Relaxed point defects in ScNa3Ge2Se6 (C2)

Each is one defect in a periodic cell, named by the atoms that it adds and removes. Nearby atoms may have rearranged, and its site needn't be the most stable one. Unless it was free, the lattice is the bulk crystal's, which may come from another functional.

Se in place of one Na atom (Ge8Na11Sc4Se25, charge +1), loosely relaxed in r2SCAN+rVV10:
48
Lattice="-5.7497 5.9263 7.4848 -5.7497 -5.9263 7.4848 7.8436 5.9263 7.4865" pbc="T T T"
Na -1.171 2.04 3.741
Se -0.357 -0.501 5.345
Se -0.139 3.985 5.643
Se -3.326 2.076 5.657
Se -3.944 -1.882 5.796
Ge -2.57 -0.079 6.254
Sc -2.246 3.946 7.358
Sc 4.464 3.852 7.433
Na -5.67 1.944 7.479
Na 1.131 2.065 7.585
Ge -2.353 -0.035 8.619
Ge -5.535 5.844 8.691
Ge 1.104 5.895 8.656
Se -1.084 -1.934 9.194
Se -1.342 2.035 9.154
Se -4.173 4.033 9.157
Se -4.777 -3.855 9.299
Se 2.467 4.074 9.278
Se -1.149 5.685 9.289
Se -4.612 -0.181 9.355
Se 5.834 5.427 9.592
Na -3.434 -2.142 11.195
Na -3.626 2.031 11.165
Se -6.947 3.729 11.21
Na -0.105 3.674 11.209
Na -0.129 7.897 11.212
Na 3.41 2.048 11.282
Se -9.239 -0.179 13.083
Se -2.346 -0.171 13.143
Se -2.718 4.067 13.149
Se 0.894 5.684 13.146
Se -2.329 7.984 13.206
Se 0.828 9.916 13.226
Se -5.731 1.993 13.252
Se 1.085 2.033 13.283
Ge -4.624 -0.068 13.765
Ge -1.36 5.891 13.767
Na -8.185 1.955 14.947
Na -1.378 2.063 14.86
Sc -4.719 3.857 14.985
Sc 1.986 3.943 15.088
Ge -1.388 5.852 16.144
Se -0.275 7.918 16.65
Se -3.68 2.061 16.702
Se -0.122 3.985 16.797
Se -3.662 5.747 16.776
Na -2.56 3.773 18.719
Ge -3.657 5.889 21.297

Se in place of one Na atom (Ge8Na11Sc4Se25, charge +3), loosely relaxed in r2SCAN+rVV10:
48
Lattice="-5.7497 5.9263 7.4848 -5.7497 -5.9263 7.4848 7.8436 5.9263 7.4865" pbc="T T T"
Ge -0.093 -0.034 1.162
Na -1.132 1.962 3.73
Se -0.157 -0.169 5.601
Se -3.681 -1.965 5.731
Se -0.245 3.998 5.682
Se -3.517 2.047 5.884
Ge -2.401 -0.1 6.33
Na 1.044 1.93 7.479
Sc -2.237 3.981 7.477
Sc 4.338 3.976 7.475
Ge -2.332 0.026 8.683
Ge 1.064 5.892 8.663
Se -4.587 3.813 9.102
Se -4.702 -3.983 9.245
Se -4.692 -0.052 9.209
Se -1.363 2.096 9.226
Se -1.043 -1.823 9.319
Se 2.346 3.993 9.27
Se -1.217 5.716 9.345
Se 5.521 5.723 9.329
Na -3.557 -2.199 11.216
Na 3.226 1.961 11.235
Na -0.099 3.716 11.219
Na -0.208 7.922 11.168
Na -3.449 2.003 11.276
Na -7.037 3.705 11.297
Se -9.174 -0.202 13.113
Se -2.427 -0.206 13.094
Se -2.608 4.099 13.13
Se 1.042 1.945 13.196
Se -5.64 2.073 13.209
Se 1.039 5.869 13.219
Se -2.3 8.018 13.214
Se 0.934 9.742 13.326
Ge -4.709 -0.034 13.777
Ge -1.321 5.951 13.759
Na -1.371 1.972 14.948
Na -8.025 1.963 14.995
Sc 2.094 3.826 14.963
Sc -4.7 3.952 14.962
Se 2.088 7.965 14.956
Ge -1.249 5.831 16.113
Se -0.134 7.977 16.559
Se -3.765 2.075 16.722
Se 0.034 3.971 16.717
Se -3.493 5.759 16.84
Na -2.369 3.712 18.636
Ge -3.563 5.895 21.269

Se in place of one Na atom (Ge8Na11Sc4Se25, charge -1), relaxed in r2SCAN+rVV10:
48
Lattice="-5.7497 5.9263 7.4848 -5.7497 -5.9263 7.4848 7.8436 5.9263 7.4865" pbc="T T T"
Ge -0.08 0.015 1.196
Na -1.093 2.002 3.684
Se -3.276 1.952 5.448
Se -0.105 -0.254 5.628
Se -3.672 -1.949 5.723
Se -0.288 3.948 5.683
Ge -2.386 -0.055 6.274
Na 1.028 1.922 7.458
Sc -2.426 3.866 7.491
Sc 4.455 3.892 7.45
Se -4.657 2.806 7.749
Ge 1.01 5.855 8.645
Ge -2.379 -0.038 8.664
Se -4.802 -3.851 9.186
Se -1.055 -1.934 9.188
Se 2.328 3.989 9.225
Se -1.325 2.008 9.257
Se 5.496 5.733 9.302
Se -1.243 5.708 9.352
Se -4.581 -0.34 9.45
Se -4.495 4.272 9.727
Na -3.463 -2.281 11.218
Na -3.514 1.849 11.226
Na 3.227 1.969 11.211
Na -0.114 3.688 11.244
Na -0.106 7.868 11.224
Na -7.084 3.687 11.269
Se 0.622 10.098 13.021
Se -9.251 -0.189 13.082
Se -2.491 -0.249 13.125
Se 0.956 5.708 13.086
Se -5.703 2.017 13.188
Se -2.614 3.984 13.167
Se -2.288 7.94 13.194
Se 1.136 2.05 13.279
Ge -4.768 -0.098 13.761
Ge -1.294 5.853 13.757
Na -1.322 1.926 14.936
Sc -4.716 3.893 14.936
Na -8.117 1.913 14.954
Sc 2.072 4.013 14.968
Ge -1.309 5.897 16.124
Se -3.739 2.02 16.68
Se -0.032 4.01 16.718
Se -0.356 7.975 16.699
Se -3.589 5.696 16.759
Na -2.604 3.746 18.716
Ge -3.665 5.832 21.265

Se in place of one Na atom (Ge8Na11Sc4Se25, charge -3), loosely relaxed in r2SCAN+rVV10:
48
Lattice="-5.7497 5.9263 7.4848 -5.7497 -5.9263 7.4848 7.8436 5.9263 7.4865" pbc="T T T"
Ge 0.013 0.066 1.092
Na -1.1 1.962 3.755
Se -3.649 -1.935 5.668
Se -0.08 -0.257 5.669
Se -3.245 2.013 5.731
Se -0.241 3.926 5.796
Ge -2.364 -0.083 6.314
Sc 4.759 3.901 7.355
Na 1.106 1.947 7.529
Sc -2.376 3.861 7.611
Ge -2.368 -0.102 8.693
Ge 1.092 5.807 8.714
Se -4.804 -3.762 9.167
Se -1.099 -2.039 9.197
Se 2.464 3.985 9.247
Se -1.327 1.964 9.289
Se 5.598 5.768 9.348
Se -4.585 -0.192 9.42
Se -1.171 5.655 9.371
Se -4.197 4.412 9.582
Na -6.742 3.706 11.029
Na -3.497 -2.205 11.23
Na -3.581 1.984 11.19
Na -0.105 3.594 11.365
Na 2.949 1.715 11.451
Na 0.148 8.136 11.55
Se 0.349 -0.988 12.354
Se 0.917 5.739 12.952
Se -2.494 -0.161 13.126
Se -9.274 -0.465 13.204
Se -5.772 1.998 13.217
Se -2.606 4.001 13.231
Se -2.295 7.989 13.213
Se 1.127 2.175 13.504
Ge -1.276 5.908 13.747
Ge -4.738 -0.077 13.828
Ge 2.065 10.867 13.906
Se 1.437 8.784 14.799
Na -8.191 1.851 14.949
Sc -4.73 3.862 14.944
Sc 2.047 4.03 14.868
Na -1.273 1.947 14.989
Ge -1.317 5.903 16.14
Se -3.729 2.028 16.714
Se -3.614 5.624 16.7
Se -0.002 4.062 16.777
Se -0.696 7.948 17.045
Na -2.296 3.66 18.565

Se in place of one Na atom (Ge8Na11Sc4Se25, charge +2, atomic moments summing to 0.7 μB), loosely relaxed in r2SCAN+rVV10:
48
Lattice="-5.7497 5.9263 7.4848 -5.7497 -5.9263 7.4848 7.8436 5.9263 7.4865" pbc="T T T"
Ge -0.125 -0.054 1.088
Na -1.183 1.93 3.732
Se -0.154 -0.149 5.643
Se -0.287 3.98 5.701
Se -3.66 -1.943 5.767
Se -3.531 2.031 5.923
Ge -2.391 -0.092 6.415
Sc 4.375 4.005 7.399
Na 1.044 1.936 7.487
Sc -2.281 3.961 7.504
Sc -5.689 -2.042 7.578
Ge 1.062 5.88 8.636
Ge -2.307 -0.052 8.778
Se -4.643 3.79 9.062
Se 2.352 3.983 9.219
Se -4.739 -4.037 9.273
Se -0.935 -1.869 9.311
Se -1.38 2.073 9.258
Se 5.493 5.74 9.287
Se -1.213 5.716 9.357
Se -4.56 -0.319 9.464
Na -3.53 1.971 11.227
Na 3.289 1.984 11.227
Na -0.075 3.709 11.197
Na -0.1 7.891 11.2
Na -3.534 -2.323 11.259
Na -7.028 3.774 11.267
Se 0.706 10.088 13.026
Se -9.215 -0.201 13.135
Se -2.488 -0.208 13.062
Se -2.594 4.085 13.112
Se -5.683 2.086 13.206
Se 1.124 2.115 13.225
Se 1.069 5.853 13.241
Se -2.253 7.986 13.206
Ge -4.755 -0.033 13.75
Ge -1.285 5.919 13.765
Na -1.326 1.981 14.893
Se 2.08 7.964 14.942
Na -8.05 1.962 15.019
Sc -4.669 3.941 14.954
Ge -1.231 5.855 16.12
Se -0.135 8.01 16.522
Se -3.704 2.041 16.688
Se 0.033 3.994 16.757
Se -3.48 5.771 16.825
Na -2.438 3.737 18.687
Ge -3.65 5.946 21.189

Se in place of one Na atom (Ge8Na11Sc4Se25, charge -2, atomic moments summing to 0.7 μB), loosely relaxed in r2SCAN+rVV10:
48
Lattice="-5.7497 5.9263 7.4848 -5.7497 -5.9263 7.4848 7.8436 5.9263 7.4865" pbc="T T T"
Ge 0.008 0.044 1.15
Na -1.088 1.963 3.767
Se -3.656 -1.93 5.681
Se -0.068 -0.251 5.677
Se -3.229 2.005 5.725
Se -0.229 3.92 5.796
Ge -2.352 -0.088 6.32
Sc 4.712 3.922 7.355
Na 1.12 1.939 7.558
Sc -2.334 3.832 7.576
Ge -2.369 -0.097 8.694
Ge 1.074 5.815 8.719
Se -4.781 -3.805 9.179
Se -1.097 -2.029 9.208
Se -1.329 1.965 9.301
Se 2.469 4.012 9.251
Se 5.597 5.74 9.346
Se -4.598 -0.215 9.396
Se -1.199 5.651 9.372
Se -4.335 4.187 9.467
Na -6.815 3.704 11.136
Na -3.51 -2.201 11.233
Na -3.56 1.931 11.23
Na -0.123 3.678 11.346
Na 2.991 1.78 11.405
Na 0.046 8.093 11.425
Se 0.35 -1.006 12.436
Se 0.933 5.811 13.027
Se -9.245 -0.44 13.185
Se -2.511 -0.179 13.152
Se -5.754 2.006 13.233
Se -2.614 4.017 13.224
Se -2.29 7.994 13.223
Se 1.094 2.19 13.414
Ge -4.756 -0.073 13.84
Ge -1.29 5.909 13.771
Ge 2.122 10.997 13.915
Se 1.499 8.818 14.659
Na -8.172 1.862 14.944
Sc 2.047 3.996 14.877
Na -1.272 1.957 14.985
Sc -4.722 3.877 14.963
Ge -1.309 5.904 16.157
Se -3.733 2.022 16.721
Se 0.012 4.058 16.776
Se -3.594 5.625 16.755
Se -0.629 7.975 16.99
Na -2.278 3.628 18.577

Se in place of one Sc atom (Ge8Na12Sc3Se25, charge -1), loosely relaxed in r2SCAN+rVV10:
48
Lattice="-5.7497 5.9263 7.4848 -5.7497 -5.9263 7.4848 7.8436 5.9263 7.4865" pbc="T T T"
Se 1.434 1.323 2.616
Na -1.109 1.958 3.762
Se -3.307 2.035 5.647
Se -3.609 -1.986 5.695
Se -0.125 -0.24 5.69
Se -0.285 4.037 5.714
Ge -2.406 -0.073 6.296
Se -5.704 -2.087 7.543
Na 1.035 1.93 7.473
Sc -2.392 3.916 7.471
Sc 4.464 3.974 7.518
Ge -2.4 -0.007 8.666
Ge 1.028 5.88 8.691
Ge -5.623 5.853 8.857
Se -4.597 3.71 9.017
Se -1.023 -1.831 9.216
Se -1.345 2.051 9.203
Se 2.339 3.993 9.248
Se -1.265 5.722 9.254
Se -4.623 -0.159 9.398
Se 5.622 5.731 9.363
Na -0.367 8.113 11.125
Na 3.3 1.957 11.178
Na -3.527 2.095 11.219
Na -6.864 3.691 11.193
Na -0.157 3.77 11.176
Na -3.704 -2.101 11.263
Se 0.828 6.048 12.557
Se -2.454 -0.167 13.151
Se -9.242 -0.142 13.156
Se -5.708 2.06 13.243
Se -2.587 4.065 13.151
Se 0.785 10.149 13.239
Se 1.131 2.205 13.321
Se -2.348 8.079 13.282
Ge -1.236 5.981 13.578
Ge -4.729 -0.021 13.809
Na 2.026 7.646 14.724
Sc -4.68 3.936 14.931
Na -1.336 1.952 14.984
Na -8.283 2.01 15.155
Ge -1.13 5.85 15.974
Se -3.751 2.063 16.716
Se 0.109 3.924 16.663
Se -3.39 5.658 16.709
Se -0.265 7.956 16.664
Na -2.687 3.745 18.836
Ge -3.615 6.033 21.442

Se in place of one Sc atom (Ge8Na12Sc3Se25, charge -3), loosely relaxed in r2SCAN+rVV10:
48
Lattice="-5.7497 5.9263 7.4848 -5.7497 -5.9263 7.4848 7.8436 5.9263 7.4865" pbc="T T T"
Ge 0.068 -0.084 1.255
Se 1.278 1.527 2.345
Na -1.122 2.087 3.705
Se -3.541 -1.652 5.149
Se 0.015 -0.132 5.656
Se -3.302 2.159 5.653
Se -0.259 4.065 5.734
Ge -2.264 0.116 6.203
Se -4.615 -1.747 7.275
Na 1 2.002 7.513
Sc 4.471 3.923 7.539
Sc -2.368 3.877 7.554
Ge -2.835 -0.337 8.507
Ge 0.994 5.921 8.704
Se -1.432 1.948 9.045
Se -4.575 3.751 9.094
Se -1.165 -1.91 9.177
Se 2.307 4.037 9.27
Se -1.294 5.786 9.272
Se 5.604 5.684 9.396
Se -4.644 0.038 9.932
Na -0.167 3.664 11.04
Na -6.674 3.649 11.135
Na 3.185 1.881 11.228
Na -0.298 8.077 11.201
Na -3.562 -2.143 11.335
Na -3.299 2.08 11.289
Se 0.769 5.883 12.686
Se 0.957 1.898 13.019
Se -9.296 -0.149 13.17
Se -2.635 4.034 13.244
Se -2.395 -0.148 13.267
Se -5.708 2.074 13.271
Se -2.38 8.03 13.329
Se 0.847 9.824 13.348
Ge -1.282 5.928 13.716
Ge -4.699 -0.005 13.823
Na 2.075 7.357 14.932
Na -8.35 1.999 15.008
Na -1.186 2.03 15.026
Sc -4.754 3.973 14.99
Ge -1.276 5.811 16.12
Se -3.78 2.093 16.739
Se -3.608 5.775 16.711
Se -0.382 7.941 16.758
Se -0.187 3.974 16.926
Na -2.52 3.828 18.695
Ge -3.738 5.943 21.309

Se in place of one Sc atom (Ge8Na12Sc3Se25, charge -5), loosely relaxed in r2SCAN+rVV10:
48
Lattice="-5.7497 5.9263 7.4848 -5.7497 -5.9263 7.4848 7.8436 5.9263 7.4865" pbc="T T T"
Ge 0.061 -0.036 1.242
Na -1.184 1.965 3.811
Se -3.46 -2.008 5.572
Se -0.096 -0.149 5.67
Se -3.352 2.006 5.774
Se -0.206 4.048 5.782
Ge -2.411 -0.115 6.314
Na 1.064 1.865 7.337
Sc -2.343 3.948 7.488
Sc 4.492 3.866 7.537
Na -5.715 1.764 7.668
Ge -2.405 -0.042 8.715
Se 2.362 3.745 8.903
Se -1.413 5.749 9.098
Ge 1.142 5.918 9.096
Se -1.089 -1.96 9.193
Se -1.301 2.034 9.172
Se -4.523 3.87 9.249
Se -4.763 -3.966 9.435
Se 5.599 5.702 9.353
Se -4.501 -0.137 9.663
Na -0.193 8.062 11.109
Na 3.128 2.217 11.165
Na -0.368 3.725 11.241
Na -3.435 1.932 11.343
Na -6.896 3.705 11.286
Na -3.566 -2.221 11.413
Se 1.37 5.838 11.518
Se 1.009 1.802 12.996
Se -9.274 -0.236 13.129
Se -2.531 4.065 13.184
Se -2.38 -0.221 13.263
Se -5.632 2.021 13.29
Se -2.091 7.839 13.256
Se 0.913 9.727 13.335
Ge -4.639 -0.037 14.106
Se 1.1 5.28 14.119
Ge -1.156 5.785 14.074
Na -8.268 1.97 14.949
Na -0.953 2.166 15.05
Sc -4.676 3.943 14.96
Se -3.485 2.274 16.416
Ge -1.435 5.831 16.434
Se -3.764 5.85 16.885
Se -0.31 7.918 16.856
Se -0.246 4.048 17.258
Na -2.654 3.634 18.778
Ge -3.699 5.848 21.291

Se in place of one Sc atom (Ge8Na12Sc3Se25, charge -2, atomic moments summing to 0.6 μB), loosely relaxed in r2SCAN+rVV10:
48
Lattice="-5.7497 5.9263 7.4848 -5.7497 -5.9263 7.4848 7.8436 5.9263 7.4865" pbc="T T T"
Ge 0.045 -0.017 1.248
Na -1.239 2.036 3.768
Se -3.744 -1.4 4.875
Se -0.132 -0.186 5.696
Se -3.341 2.142 5.787
Se -0.256 4.042 5.756
Ge -2.441 0.004 6.262
Se -4.58 -2.51 6.948
Na 1.015 1.953 7.492
Sc -2.373 3.923 7.539
Sc 4.443 3.926 7.522
Ge -2.535 -0.085 8.687
Ge 1.026 5.906 8.715
Se -1.365 1.988 9.145
Se -1.127 -1.914 9.213
Se -4.512 3.914 9.22
Se 2.304 4.005 9.27
Se -1.254 5.711 9.344
Se 5.585 5.727 9.33
Se -4.746 -3.976 9.492
Se -4.602 -0.039 9.683
Na -6.837 3.697 11.164
Na -0.16 3.703 11.188
Na -0.254 8.021 11.225
Na -3.548 -2.129 11.327
Na 3.315 1.853 11.265
Na -3.447 2.049 11.284
Se 0.818 5.873 12.814
Se 1.078 1.95 13.097
Se -9.25 -0.239 13.169
Se -2.42 -0.135 13.236
Se -2.642 4.044 13.227
Se -5.724 2.069 13.262
Se -2.379 8.022 13.306
Se 0.814 9.878 13.291
Ge -1.283 5.927 13.746
Ge -4.714 -0.009 13.83
Na -8.103 1.818 15.047
Sc -4.736 3.971 14.992
Na 2.046 7.556 14.97
Na -1.194 2.075 15.054
Ge -1.292 5.816 16.14
Se -3.767 2.082 16.743
Se -3.618 5.762 16.748
Se -0.37 7.961 16.72
Se -0.129 4.027 16.934
Na -2.468 3.766 18.687
Ge -3.68 5.877 21.317

Se in place of one Ge atom (Ge7Na12Sc4Se25, charge +2), loosely relaxed in r2SCAN+rVV10:
48
Lattice="-5.7497 5.9263 7.4848 -5.7497 -5.9263 7.4848 7.8436 5.9263 7.4865" pbc="T T T"
Se 0.051 -0.017 1.433
Na -1.117 2.092 3.794
Se -0.122 -0.211 5.589
Se -3.666 -1.926 5.726
Se -3.313 2.08 5.73
Se -0.113 4.015 5.767
Ge -2.379 -0.031 6.281
Sc 4.48 3.821 7.322
Sc -2.214 3.932 7.408
Na 1.013 1.851 7.458
Na -5.678 1.873 7.557
Ge -2.378 -0.064 8.653
Ge 1.142 6.074 8.702
Se -4.72 -3.768 9.225
Se -1.008 -1.848 9.301
Se -1.517 2.083 9.271
Se -4.222 4.095 9.272
Se -4.637 -0.343 9.353
Se 4.842 5.474 9.43
Se -1.065 5.636 9.381
Se 2.728 4.383 9.475
Na -3.4 -2.171 11.274
Na -3.632 1.902 11.263
Na 3.289 1.921 11.267
Na -7.075 3.674 11.298
Na -0.126 7.922 11.264
Na -0.342 3.615 11.401
Se -2.357 -0.174 13.101
Se 0.939 5.69 13.088
Se -2.656 3.996 13.185
Se -2.324 7.913 13.192
Se -9.192 -0.135 13.269
Se -5.673 2.037 13.263
Se 1.103 1.964 13.349
Se 0.964 9.898 13.352
Ge -4.601 -0.006 13.82
Ge -1.326 5.834 13.786
Sc 2.049 3.977 14.914
Na -1.392 1.96 15.016
Sc -4.726 3.995 14.958
Na -8.016 1.988 15.059
Ge -1.303 5.875 16.147
Se -0.016 3.991 16.732
Se -0.321 7.953 16.688
Se -3.748 2.23 16.78
Se -3.573 5.785 16.826
Na -2.381 3.822 18.73
Ge -3.591 5.885 21.408

Se in place of one Ge atom (Ge7Na12Sc4Se25, charge -2), loosely relaxed in r2SCAN+rVV10:
48
Lattice="-5.7497 5.9263 7.4848 -5.7497 -5.9263 7.4848 7.8436 5.9263 7.4865" pbc="T T T"
Se -0.779 -0.742 1.406
Na -1.054 1.817 3.519
Se -0.081 -0.239 5.609
Se -3.218 2.067 5.624
Se -0.274 4.055 5.607
Se -3.635 -1.905 5.709
Ge -2.348 -0.022 6.281
Na 1.09 1.948 7.296
Sc -2.31 3.88 7.538
Sc -5.61 -2.082 7.711
Sc 4.643 4.124 7.656
Ge -2.312 0.006 8.66
Ge 1.062 5.832 8.657
Se -4.248 3.763 9.101
Se -4.644 -3.826 9.167
Se -1.02 -1.894 9.229
Se -1.142 1.988 9.199
Se 2.231 3.862 9.198
Se -4.573 -0.063 9.332
Se -1.197 5.714 9.339
Se 4.833 6.191 9.254
Na -3.538 -2.187 11.129
Na -3.446 2.026 11.18
Na -0.152 7.9 11.207
Na 3.224 1.956 11.287
Na -0.092 3.725 11.27
Na -6.976 3.65 11.351
Se -2.42 -0.2 13.068
Se -2.633 4.155 13.137
Se 0.989 5.723 13.104
Se 0.789 9.99 13.113
Se -5.622 2.048 13.238
Se -2.196 8.101 13.25
Se -9.337 -0.192 13.363
Se 1.144 2.023 13.414
Ge -4.667 -0.076 13.762
Ge -1.261 5.993 13.756
Na -1.388 2.169 14.785
Na 2.149 7.877 14.861
Na -8.082 1.95 15.019
Sc -4.703 3.949 14.966
Ge -1.261 5.935 16.131
Se -3.787 2.069 16.706
Se -0.002 4.07 16.783
Se -3.539 5.747 16.774
Se -0.271 7.995 16.771
Na -2.466 3.779 18.722
Ge -3.746 5.839 21.585

Se in place of one Ge atom (Ge7Na12Sc4Se25, charge -4), relaxed in r2SCAN+rVV10:
48
Lattice="-5.7497 5.9263 7.4848 -5.7497 -5.9263 7.4848 7.8436 5.9263 7.4865" pbc="T T T"
Se -1.29 -0.8 1.837
Na -1.083 1.754 3.387
Se -3.151 2.08 5.533
Se -3.631 -1.873 5.623
Se -0.045 -0.28 5.625
Se -0.072 3.921 5.587
Ge -2.332 -0.013 6.239
Na 1.079 1.866 7.36
Sc -2.304 3.985 7.361
Sc -5.685 -2.096 7.471
Sc 4.656 4.164 7.668
Ge -2.322 0.041 8.618
Ge 1.046 5.786 8.672
Se -4.277 3.956 8.924
Se -4.663 -3.82 9.036
Se -1.056 -1.907 9.16
Se -1.169 2.017 9.161
Se 2.168 3.792 9.231
Se -4.576 -0.058 9.276
Se -1.223 5.716 9.283
Se 4.474 6.302 9.401
Na -3.483 2.163 11.016
Na -3.56 -2.202 11.068
Na -0.017 3.726 11.307
Na 3.21 1.789 11.351
Na -0.106 8.143 11.382
Na -7.068 3.447 11.496
Se -8.993 -0.185 13.105
Se -2.349 -0.205 13.053
Se -2.585 4.106 13.145
Se 0.981 5.863 13.072
Se -5.521 1.991 13.218
Se 1.189 2.093 13.305
Se -2.286 8.072 13.265
Se 0.831 10.027 13.335
Ge -4.581 -0.147 13.766
Ge -1.27 6.008 13.753
Ge -11.183 -0.023 14.656
Na -1.214 2.126 14.743
Na -8.073 1.921 14.912
Sc -4.683 3.904 14.941
Na 2.11 7.937 14.902
Ge -1.246 5.882 16.127
Se -3.854 2.051 16.737
Se 0.082 4.059 16.722
Se -3.538 5.652 16.747
Se -0.355 7.948 16.806
Na -2.694 3.883 18.956

Se in place of one Ge atom (Ge7Na12Sc4Se25, charge +1, atomic moments summing to 0.7 μB), relaxed in r2SCAN+rVV10:
48
Lattice="-5.7497 5.9263 7.4848 -5.7497 -5.9263 7.4848 7.8436 5.9263 7.4865" pbc="T T T"
Se 0.044 -0.059 1.454
Na -1.15 2.036 3.751
Se -0.087 -0.203 5.631
Se -3.66 -1.904 5.713
Se -3.313 2.064 5.721
Se -0.181 4.024 5.709
Ge -2.357 -0.029 6.288
Sc -2.246 3.926 7.426
Na -5.731 1.882 7.505
Na 1.066 1.952 7.523
Sc 4.409 3.887 7.468
Ge -2.352 -0.051 8.659
Ge 1.08 5.923 8.713
Se -4.716 -3.683 9.209
Se -4.272 3.88 9.215
Se -1.011 -1.87 9.293
Se -1.452 2.073 9.268
Se 2.423 4.081 9.328
Se 5.388 5.636 9.334
Se -1.185 5.7 9.347
Se -4.615 -0.269 9.353
Na -0.127 7.924 11.245
Na -3.451 -2.159 11.29
Na -3.515 1.934 11.32
Na 3.237 1.975 11.264
Na -7.018 3.679 11.308
Na -0.182 3.701 11.288
Se 0.948 5.718 13.103
Se -2.395 -0.181 13.153
Se -2.607 4.014 13.205
Se -2.283 7.965 13.211
Se -9.244 -0.148 13.275
Se -5.669 2.049 13.25
Se 1.099 1.993 13.363
Se 0.866 9.921 13.358
Ge -4.66 -0.02 13.829
Ge -1.314 5.879 13.805
Sc 2.068 3.996 14.936
Na -8.044 2.001 15.02
Na -1.35 1.965 15.028
Sc -4.695 3.949 14.978
Ge -1.306 5.897 16.171
Se -0.338 7.978 16.742
Se -3.733 2.099 16.763
Se -0.004 4.028 16.753
Se -3.576 5.739 16.832
Na -2.461 3.777 18.746
Ge -3.647 5.877 21.414

Se in place of one Ge atom (Ge7Na12Sc4Se25, charge -1, atomic moments summing to 0.7 μB), relaxed in r2SCAN+rVV10:
48
Lattice="-5.7497 5.9263 7.4848 -5.7497 -5.9263 7.4848 7.8436 5.9263 7.4865" pbc="T T T"
Na -1.086 1.877 3.596
Se -0.086 -0.23 5.609
Se -0.261 4.061 5.614
Se -3.651 -1.9 5.72
Se -3.25 2.07 5.664
Ge -2.351 -0.025 6.284
Na 1.095 1.945 7.326
Sc -2.263 3.884 7.497
Sc 4.608 4.094 7.63
Sc -5.666 -2.04 7.658
Ge -2.305 -0.008 8.657
Ge 1.065 5.841 8.656
Se -6.395 5.161 8.771
Se -4.742 -3.841 9.17
Se -1.02 -1.899 9.24
Se -1.186 2.004 9.206
Se -4.238 3.755 9.153
Se 2.263 3.896 9.204
Se -4.563 -0.094 9.342
Se -1.201 5.71 9.323
Se 4.98 6.167 9.302
Na -3.539 -2.216 11.155
Na -3.427 1.988 11.246
Na -0.152 7.871 11.195
Na 3.24 1.978 11.273
Na -7.01 3.683 11.337
Na -0.094 3.729 11.258
Se -2.415 -0.2 13.104
Se 0.984 5.708 13.119
Se 0.757 9.983 13.076
Se -5.639 2.059 13.233
Se -2.634 4.143 13.155
Se -2.2 8.092 13.246
Se -9.31 -0.195 13.336
Se 1.138 2.03 13.376
Ge -4.673 -0.051 13.768
Ge -1.273 5.982 13.768
Na -1.368 2.153 14.829
Na 2.116 7.875 14.858
Na -8.111 1.963 15.029
Sc -4.7 3.944 14.972
Ge -1.282 5.944 16.139
Se -3.752 2.047 16.715
Se 0.002 4.098 16.788
Se -3.555 5.753 16.792
Se -0.278 8.012 16.757
Na -2.454 3.773 18.712
Ge -3.736 5.84 21.45

Se in place of one Ge atom (Ge7Na12Sc4Se25, charge -3, atomic moments summing to 0.7 μB), relaxed in r2SCAN+rVV10:
48
Lattice="-5.7497 5.9263 7.4848 -5.7497 -5.9263 7.4848 7.8436 5.9263 7.4865" pbc="T T T"
Se -1.206 -0.742 1.719
Na -1.069 1.758 3.441
Se -3.633 -1.879 5.648
Se -0.056 -0.27 5.615
Se -3.18 2.078 5.569
Se -0.149 3.975 5.579
Ge -2.336 -0.011 6.253
Na 1.072 1.898 7.32
Sc -2.312 3.95 7.431
Sc -5.67 -2.087 7.536
Sc 4.644 4.159 7.661
Ge -2.319 0.021 8.632
Ge 1.036 5.794 8.664
Se -4.304 3.927 8.944
Se -4.672 -3.9 9.005
Se -1.038 -1.901 9.185
Se -1.181 2.012 9.174
Se 2.17 3.804 9.218
Se -4.579 -0.098 9.296
Se -1.223 5.715 9.312
Se 4.529 6.264 9.387
Na -3.494 2.144 11.033
Na -3.572 -2.251 11.069
Na 3.205 1.842 11.328
Na -0.023 3.686 11.31
Na -0.068 8.107 11.359
Na -7.037 3.517 11.45
Se -2.365 -0.212 13.055
Se -2.597 4.13 13.131
Se 0.991 5.798 13.08
Se -9.11 -0.158 13.198
Se -5.54 2.011 13.214
Se -2.228 8.102 13.257
Se 0.899 10.063 13.336
Se 1.194 2.008 13.387
Ge -1.263 6.006 13.747
Ge -4.604 -0.126 13.758
Na -1.292 2.136 14.753
Na -8.039 1.942 14.939
Sc -4.682 3.921 14.945
Na 2.136 7.902 14.882
Ge -1.253 5.907 16.121
Se -3.839 2.053 16.721
Se 0.04 4.057 16.738
Se -3.542 5.695 16.746
Se -0.322 7.966 16.79
Na -2.588 3.863 18.849
Ge -3.404 5.913 22.043
